Relaxed crystal structures

MnIr3Ga2 (P4/mmm), relaxed in r2SCAN:
{"group": "P4/mmm", "cell": {"a": 3.039, "c": 9.044}, "sites": [["Mn", "1a", 0, 0, 0], ["Ir", "2h", 0.5, 0.5, 0.1731], ["Ga", "2g", 0, 0, 0.3302], ["Ir", "1d", 0.5, 0.5, 0.5]]}

SrMnGa2Ge (P4/nmm), relaxed in r2SCAN:
{"group": "P4/nmm", "origin": 2, "cell": {"a": 4.392, "c": 10.713}, "sites": [["Mn", "2a", 0.75, 0.25, 0], ["Ga", "2b", 0.75, 0.25, 0.5], ["Sr", "2c", 0.25, 0.25, 0.2527], ["Ge", "2c", 0.25, 0.25, 0.87], ["Ga", "2c", 0.25, 0.25, 0.6318]]}

CaMnGa2Si (P4/nmm), relaxed in r2SCAN:
{"group": "P4/nmm", "origin": 2, "cell": {"a": 4.233, "c": 10.498}, "sites": [["Mn", "2a", 0.75, 0.25, 0], ["Ga", "2b", 0.75, 0.25, 0.5], ["Ca", "2c", 0.25, 0.25, 0.2466], ["Si", "2c", 0.25, 0.25, 0.8714], ["Ga", "2c", 0.25, 0.25, 0.6395]]}

CaMnGa2Ge (P4/nmm), relaxed in r2SCAN:
{"group": "P4/nmm", "origin": 2, "cell": {"a": 4.275, "c": 10.65}, "sites": [["Mn", "2a", 0.75, 0.25, 0], ["Ga", "2b", 0.75, 0.25, 0.5], ["Ca", "2c", 0.25, 0.25, 0.2509], ["Ge", "2c", 0.25, 0.25, 0.867], ["Ga", "2c", 0.25, 0.25, 0.6345]]}

NaMnGa2As (P4/nmm), relaxed in r2SCAN:
{"group": "P4/nmm", "origin": 2, "cell": {"a": 4.329, "c": 10.56}, "sites": [["Mn", "2a", 0.75, 0.25, 0], ["Ga", "2b", 0.75, 0.25, 0.5], ["Na", "2c", 0.25, 0.25, 0.257], ["As", "2c", 0.25, 0.25, 0.8706], ["Ga", "2c", 0.25, 0.25, 0.632]]}

KMnGa2As (P4/nmm), relaxed in PBE:
{"group": "P4/nmm", "origin": 2, "cell": {"a": 4.451, "c": 11.011}, "sites": [["Mn", "2a", 0.75, 0.25, 0], ["Ga", "2b", 0.75, 0.25, 0.5], ["K", "2c", 0.25, 0.25, 0.248], ["As", "2c", 0.25, 0.25, 0.8828], ["Ga", "2c", 0.25, 0.25, 0.6314]]}

NaMnGa2As (P4/nmm), relaxed in PBE:
{"group": "P4/nmm", "origin": 2, "cell": {"a": 4.299, "c": 10.729}, "sites": [["Mn", "2a", 0.75, 0.25, 0], ["Ga", "2b", 0.75, 0.25, 0.5], ["Na", "2c", 0.25, 0.25, 0.2442], ["As", "2c", 0.25, 0.25, 0.8775], ["Ga", "2c", 0.25, 0.25, 0.6388]]}

KMnGa2As (P4/nmm), relaxed in r2SCAN:
{"group": "P4/nmm", "origin": 2, "cell": {"a": 4.46, "c": 10.802}, "sites": [["Mn", "2a", 0.75, 0.25, 0], ["Ga", "2b", 0.75, 0.25, 0.5], ["K", "2c", 0.25, 0.25, 0.2526], ["As", "2c", 0.25, 0.25, 0.8753], ["Ga", "2c", 0.25, 0.25, 0.627]]}

KMnGa2As (P4/mmm), relaxed in r2SCAN:
{"group": "P4/mmm", "cell": {"a": 4.36, "c": 23.01}, "sites": [["K", "1a", 0, 0, 0], ["As", "2h", 0.5, 0.5, 0.0851], ["Mn", "4i", 0, 0.5, 0.1413], ["As", "2g", 0, 0, 0.2033], ["K", "2h", 0.5, 0.5, 0.2591], ["Ga", "2g", 0, 0, 0.3153], ["Ga", "4i", 0, 0.5, 0.3789], ["Ga", "2h", 0.5, 0.5, 0.4439], ["K", "1b", 0, 0, 0.5]]}

KMnGa2As (P4/nmm), relaxed in r2SCAN:
{"group": "P4/nmm", "origin": 2, "cell": {"a": 4.451, "c": 22.299}, "sites": [["K", "2c", 0.25, 0.25, 0.0513], ["As", "2c", 0.25, 0.25, 0.8898], ["Mn", "4f", 0.75, 0.25, 0.1727], ["As", "2c", 0.25, 0.25, 0.2334], ["K", "2c", 0.25, 0.25, 0.7009], ["Ga", "2c", 0.25, 0.25, 0.3598], ["Ga", "4f", 0.75, 0.25, 0.4239], ["Ga", "2c", 0.25, 0.25, 0.5046]]}
